Relaxed structures from a DFT study of MoCl5 adsorbed on Mo(321)

They can include metastable forms and reference structures, such as a clean host or a free molecule. Learned potentials proposed many of the starting structures, and made any amorphous part.

A slab (Cl5Mo67), relaxed in rev-vdW-DF2 with the first 30 atoms held:
72
Lattice="9.9571 0 0 -1.9914 11.1768 0 0 0 25" pbc="T T F"
Mo 0 0 6
Mo 7.966 1.863 6
Mo 5.974 3.726 6
Mo 3.983 5.588 6
Mo 1.991 7.451 6
Mo 0 9.314 6
Mo 2.987 0.532 6.841
Mo 0.996 2.395 6.841
Mo 8.961 4.258 6.841
Mo 6.97 6.121 6.841
Mo 4.978 7.983 6.841
Mo 2.987 9.846 6.841
Mo 5.974 1.065 7.683
Mo 3.983 2.927 7.683
Mo 1.991 4.79 7.683
Mo 0 6.653 7.683
Mo 7.966 8.516 7.683
Mo 5.974 10.379 7.683
Mo 8.961 1.597 8.525
Mo 6.97 3.46 8.525
Mo 4.978 5.322 8.525
Mo 2.987 7.185 8.525
Mo 0.996 9.048 8.525
Mo -0.996 10.911 8.525
Mo 3.983 0.266 9.366
Mo 1.991 2.129 9.366
Mo 0 3.992 9.366
Mo 7.966 5.854 9.366
Mo 5.974 7.717 9.366
Mo 3.983 9.58 9.366
Mo 6.993 0.786 10.21
Mo 4.989 2.654 10.213
Mo 3.004 4.519 10.205
Mo 1.017 6.386 10.208
Mo -0.971 8.25 10.226
Mo 6.99 10.109 10.216
Mo 0.043 1.304 11.057
Mo 7.999 3.166 11.065
Mo 6.006 5.033 11.064
Mo 4.013 6.908 11.07
Mo 2.037 8.768 11.083
Mo 0.03 10.647 11.053
Mo 5.015 0.011 11.936
Mo 3.015 1.866 11.907
Mo 1.008 3.691 11.867
Mo -0.958 5.561 11.895
Mo 6.995 7.417 11.899
Mo 5.016 9.291 11.895
Mo 6.03 2.385 12.725
Mo -0.003 7.955 12.732
Mo 7.981 9.829 12.731
Mo 7.994 0.518 12.755
Mo 3.981 4.243 12.76
Mo 2.003 6.08 12.761
Mo 8.961 2.975 13.462
Mo 6.924 4.798 13.479
Mo 4.934 6.683 13.485
Mo 2.969 8.493 13.537
Mo 0.978 10.427 13.51
Mo 1.023 1.062 13.621
Mo -0.007 5.279 14.228
Mo 7.921 7.112 14.204
Mo 5.978 9.04 14.225
Mo 4.059 10.862 14.246
Mo 1.974 3.516 14.295
Mo 4.031 1.752 14.378
Cl 1.185 8.922 15.505
Cl 0.3 0.228 15.836
Mo 2.707 0.199 15.93
Cl 5.225 0.544 16.375
Cl 2.768 2.687 16.489
Cl 0.598 10.801 18.233

A slab (Cl5Mo67), relaxed in rev-vdW-DF2 with the first 30 atoms held:
72
Lattice="9.9571 0 0 -1.9914 11.1768 0 0 0 25" pbc="T T F"
Mo 0 0 6
Mo 7.966 1.863 6
Mo 5.974 3.726 6
Mo 3.983 5.588 6
Mo 1.991 7.451 6
Mo 0 9.314 6
Mo 2.987 0.532 6.841
Mo 0.996 2.395 6.841
Mo 8.961 4.258 6.841
Mo 6.97 6.121 6.841
Mo 4.978 7.983 6.841
Mo 2.987 9.846 6.841
Mo 5.974 1.065 7.683
Mo 3.983 2.927 7.683
Mo 1.991 4.79 7.683
Mo 0 6.653 7.683
Mo 7.966 8.516 7.683
Mo 5.974 10.379 7.683
Mo 8.961 1.597 8.525
Mo 6.97 3.46 8.525
Mo 4.978 5.322 8.525
Mo 2.987 7.185 8.525
Mo 0.996 9.048 8.525
Mo -0.996 10.911 8.525
Mo 3.983 0.266 9.366
Mo 1.991 2.129 9.366
Mo 0 3.992 9.366
Mo 7.966 5.854 9.366
Mo 5.974 7.717 9.366
Mo 3.983 9.58 9.366
Mo 6.992 0.789 10.218
Mo 4.991 2.656 10.185
Mo 3.002 4.526 10.229
Mo 1.015 6.386 10.211
Mo -0.966 8.242 10.217
Mo 6.989 10.101 10.216
Mo 4.023 6.922 11.031
Mo 0.034 10.619 11.04
Mo 0.036 1.303 11.087
Mo 7.995 3.178 11.062
Mo 6.017 5.041 11.069
Mo 2.038 8.768 11.079
Mo 4.992 0 11.896
Mo 2.998 1.845 11.899
Mo 1.033 3.699 11.893
Mo -0.949 5.565 11.923
Mo 7.02 7.423 11.898
Mo 5.019 9.306 11.932
Mo 5.947 2.404 12.698
Mo 3.997 4.295 12.709
Mo 8.009 0.49 12.778
Mo 2.016 6.128 12.775
Mo 0.072 8.003 12.763
Mo 8.003 9.8 12.78
Mo 1.025 1.002 13.503
Mo 4.977 6.707 13.506
Mo 3.02 8.457 13.462
Mo 1.016 10.4 13.533
Mo 8.896 2.896 13.575
Mo 6.984 4.72 13.584
Mo 1.968 3.45 14.195
Mo -0.004 5.402 14.244
Mo 7.976 7.128 14.224
Mo 4.002 1.712 14.255
Mo 5.996 9.042 14.308
Mo 4.07 10.997 14.374
Mo 6.832 2.171 15.036
Cl 0.364 2.126 15.675
Cl 6.181 5.999 15.669
Cl 1.849 10.942 15.855
Cl 5.288 10.036 16.38
Cl 6.58 2.771 17.232

A slab (Cl5Mo67), relaxed in rev-vdW-DF2 with the first 30 atoms held:
72
Lattice="9.9571 0 0 -1.9914 11.1768 0 0 0 25" pbc="T T F"
Mo 0 0 6
Mo 7.966 1.863 6
Mo 5.974 3.726 6
Mo 3.983 5.588 6
Mo 1.991 7.451 6
Mo 0 9.314 6
Mo 2.987 0.532 6.841
Mo 0.996 2.395 6.841
Mo 8.961 4.258 6.841
Mo 6.97 6.121 6.841
Mo 4.978 7.983 6.841
Mo 2.987 9.846 6.841
Mo 5.974 1.065 7.683
Mo 3.983 2.927 7.683
Mo 1.991 4.79 7.683
Mo 0 6.653 7.683
Mo 7.966 8.516 7.683
Mo 5.974 10.379 7.683
Mo 8.961 1.597 8.525
Mo 6.97 3.46 8.525
Mo 4.978 5.322 8.525
Mo 2.987 7.185 8.525
Mo 0.996 9.048 8.525
Mo -0.996 10.911 8.525
Mo 3.983 0.266 9.366
Mo 1.991 2.129 9.366
Mo 0 3.992 9.366
Mo 7.966 5.854 9.366
Mo 5.974 7.717 9.366
Mo 3.983 9.58 9.366
Mo 6.981 0.791 10.213
Mo 4.995 2.656 10.205
Mo 3.008 4.524 10.209
Mo 1.02 6.387 10.226
Mo -0.976 8.246 10.217
Mo 6.993 10.1 10.21
Mo 0.034 1.303 11.064
Mo 7.997 3.17 11.064
Mo 6.004 5.045 11.07
Mo 4.028 6.905 11.083
Mo 2.023 8.784 11.053
Mo 0.043 10.618 11.057
Mo 5.005 0.004 11.906
Mo 2.999 1.829 11.866
Mo 1.033 3.699 11.895
Mo -0.97 5.554 11.9
Mo 7.006 7.428 11.895
Mo 5.015 9.326 11.937
Mo 8.022 0.522 12.724
Mo 1.989 6.093 12.732
Mo 0.017 7.966 12.73
Mo 5.972 2.381 12.761
Mo 3.995 4.215 12.761
Mo 7.993 9.831 12.756
Mo 0.996 1.112 13.461
Mo 8.914 2.936 13.479
Mo 6.925 4.82 13.486
Mo 4.962 6.629 13.537
Mo 2.97 8.564 13.509
Mo 1.023 10.376 13.619
Mo 1.984 3.416 14.228
Mo -0.044 5.25 14.206
Mo 7.968 7.176 14.225
Mo 6.051 8.998 14.247
Mo 3.965 1.651 14.295
Mo 4.031 11.066 14.377
Cl 3.169 7.062 15.505
Cl 0.305 9.545 15.837
Mo 2.713 9.515 15.932
Cl 5.233 9.864 16.374
Cl 4.762 0.827 16.489
Cl 2.599 8.943 18.237

A slab (Cl5Mo67), relaxed in rev-vdW-DF2 with the first 30 atoms held:
72
Lattice="9.9571 0 0 -1.9914 11.1768 0 0 0 25" pbc="T T F"
Mo 0 0 6
Mo 7.966 1.863 6
Mo 5.974 3.726 6
Mo 3.983 5.588 6
Mo 1.991 7.451 6
Mo 0 9.314 6
Mo 2.987 0.532 6.841
Mo 0.996 2.395 6.841
Mo 8.961 4.258 6.841
Mo 6.97 6.121 6.841
Mo 4.978 7.983 6.841
Mo 2.987 9.846 6.841
Mo 5.974 1.065 7.683
Mo 3.983 2.927 7.683
Mo 1.991 4.79 7.683
Mo 0 6.653 7.683
Mo 7.966 8.516 7.683
Mo 5.974 10.379 7.683
Mo 8.961 1.597 8.525
Mo 6.97 3.46 8.525
Mo 4.978 5.322 8.525
Mo 2.987 7.185 8.525
Mo 0.996 9.048 8.525
Mo -0.996 10.911 8.525
Mo 3.983 0.266 9.366
Mo 1.991 2.129 9.366
Mo 0 3.992 9.366
Mo 7.966 5.854 9.366
Mo 5.974 7.717 9.366
Mo 3.983 9.58 9.366
Mo 6.993 0.793 10.205
Mo 4.999 2.666 10.21
Mo 3.014 4.519 10.224
Mo 1.018 6.382 10.213
Mo -0.983 8.237 10.215
Mo 6.986 10.111 10.21
Mo 2.016 8.765 11.041
Mo 0.044 1.307 11.069
Mo 8.006 3.169 11.057
Mo 6.01 5.055 11.078
Mo 4.018 6.917 11.072
Mo 0.025 10.616 11.078
Mo 3.027 1.824 11.903
Mo 1.031 3.692 11.899
Mo -0.968 5.566 11.899
Mo 6.997 7.473 11.927
Mo 5.006 9.307 11.909
Mo 2.996 11.157 11.85
Mo 6.001 2.366 12.749
Mo 3.99 4.244 12.744
Mo 1.987 6.108 12.721
Mo 0.011 7.961 12.729
Mo 7.975 0.504 12.765
Mo 8.019 9.832 12.754
Mo 0.982 1.088 13.493
Mo 8.933 2.939 13.474
Mo 6.965 4.811 13.459
Mo 2.974 8.511 13.525
Mo 1.04 10.418 13.53
Mo 4.921 6.688 13.586
Mo 4.04 1.554 14.224
Mo 1.976 3.436 14.217
Mo -0.01 5.276 14.215
Mo 7.956 7.118 14.265
Mo 4.004 10.933 14.287
Mo 6.059 9.126 14.363
Cl 4.032 5.73 15.703
Cl 1.812 8.889 15.741
Mo 4.212 8.165 15.904
Cl 6.797 7.716 16.388
Cl 5.086 10.482 16.422
Cl 3.856 7.89 18.233

A slab (Cl5Mo67), relaxed in rev-vdW-DF2 with the first 30 atoms held:
72
Lattice="9.9571 0 0 -1.9914 11.1768 0 0 0 25" pbc="T T F"
Mo 0 0 6
Mo 7.966 1.863 6
Mo 5.974 3.726 6
Mo 3.983 5.588 6
Mo 1.991 7.451 6
Mo 0 9.314 6
Mo 2.987 0.532 6.841
Mo 0.996 2.395 6.841
Mo 8.961 4.258 6.841
Mo 6.97 6.121 6.841
Mo 4.978 7.983 6.841
Mo 2.987 9.846 6.841
Mo 5.974 1.065 7.683
Mo 3.983 2.927 7.683
Mo 1.991 4.79 7.683
Mo 0 6.653 7.683
Mo 7.966 8.516 7.683
Mo 5.974 10.379 7.683
Mo 8.961 1.597 8.525
Mo 6.97 3.46 8.525
Mo 4.978 5.322 8.525
Mo 2.987 7.185 8.525
Mo 0.996 9.048 8.525
Mo -0.996 10.911 8.525
Mo 3.983 0.266 9.366
Mo 1.991 2.129 9.366
Mo 0 3.992 9.366
Mo 7.966 5.854 9.366
Mo 5.974 7.717 9.366
Mo 3.983 9.58 9.366
Mo 6.994 0.808 10.217
Mo 4.999 2.662 10.216
Mo 2.997 4.51 10.213
Mo 1.014 6.387 10.23
Mo -0.977 8.242 10.214
Mo 6.989 10.111 10.209
Mo 5.998 5.046 11.04
Mo 0.041 1.325 11.075
Mo 7.992 3.188 11.061
Mo 4.009 6.902 11.067
Mo 2.022 8.766 11.056
Mo 0.04 10.611 11.064
Mo 4.989 9.306 11.845
Mo 3.018 1.833 11.894
Mo 1.01 3.741 11.942
Mo -0.982 5.576 11.899
Mo 6.975 7.448 11.923
Mo 3.018 11.158 11.892
Mo 7.981 0.493 12.732
Mo 3.971 4.233 12.718
Mo 2.031 6.126 12.716
Mo 7.965 9.823 12.745
Mo 5.974 2.37 12.771
Mo 0.004 7.932 12.803
Mo 1.018 1.049 13.47
Mo 6.932 4.783 13.486
Mo 4.989 6.769 13.534
Mo 3.015 8.538 13.467
Mo 0.964 10.404 13.48
Mo 8.98 2.904 13.566
Mo 3.977 1.559 14.229
Mo 4.004 10.844 14.216
Mo 2.071 3.429 14.256
Mo 8.04 7.167 14.316
Mo 5.982 9.124 14.342
Mo -0.142 5.314 14.46
Mo 7.944 4.286 15.748
Cl 5.699 5.458 15.661
Cl 8.906 2.102 15.953
Cl 1.615 4.875 16.147
Cl 7.287 8.541 16.27
Cl 8.16 4.936 17.973

A slab (Cl5Mo67), relaxed in rev-vdW-DF2 with the first 30 atoms held:
72
Lattice="9.9571 0 0 -1.9914 11.1768 0 0 0 25" pbc="T T F"
Mo 0 0 6
Mo 7.966 1.863 6
Mo 5.974 3.726 6
Mo 3.983 5.588 6
Mo 1.991 7.451 6
Mo 0 9.314 6
Mo 2.987 0.532 6.841
Mo 0.996 2.395 6.841
Mo 8.961 4.258 6.841
Mo 6.97 6.121 6.841
Mo 4.978 7.983 6.841
Mo 2.987 9.846 6.841
Mo 5.974 1.065 7.683
Mo 3.983 2.927 7.683
Mo 1.991 4.79 7.683
Mo 0 6.653 7.683
Mo 7.966 8.516 7.683
Mo 5.974 10.379 7.683
Mo 8.961 1.597 8.525
Mo 6.97 3.46 8.525
Mo 4.978 5.322 8.525
Mo 2.987 7.185 8.525
Mo 0.996 9.048 8.525
Mo -0.996 10.911 8.525
Mo 3.983 0.266 9.366
Mo 1.991 2.129 9.366
Mo 0 3.992 9.366
Mo 7.966 5.854 9.366
Mo 5.974 7.717 9.366
Mo 3.983 9.58 9.366
Mo 6.989 0.8 10.217
Mo 5.004 2.662 10.217
Mo 3.012 4.518 10.206
Mo 1.009 6.386 10.215
Mo -0.986 8.251 10.232
Mo 6.984 10.111 10.205
Mo 0.028 1.305 11.032
Mo 8.019 3.172 11.06
Mo 6.017 5.04 11.065
Mo 4.022 6.904 11.051
Mo 2.012 8.781 11.089
Mo 0.031 10.621 11.08
Mo 4.991 9.317 11.845
Mo 3.025 1.826 11.903
Mo 1.036 3.7 11.891
Mo -0.985 5.584 11.927
Mo 6.98 7.46 11.889
Mo 3.035 11.169 11.907
Mo 7.987 0.51 12.768
Mo 6.006 2.412 12.774
Mo 3.995 4.242 12.758
Mo 2.012 6.102 12.752
Mo 0.007 7.955 12.793
Mo 7.97 9.813 12.794
Mo 0.961 1.127 13.496
Mo 8.956 2.95 13.478
Mo 6.935 4.797 13.47
Mo 5.001 6.69 13.46
Mo 3.024 8.478 13.462
Mo 0.916 10.343 13.631
Mo 3.962 1.647 14.189
Mo 4.011 10.903 14.2
Mo 1.974 3.509 14.252
Mo 0.038 5.258 14.255
Mo 5.988 9.076 14.29
Mo 7.953 7.209 14.381
Mo -0.496 9.083 15.546
Cl 2.045 9.153 15.638
Cl 1.681 0.42 15.786
Cl -0.383 6.606 16.236
Cl 7.065 8.705 16.415
Cl -0.106 9.277 17.903
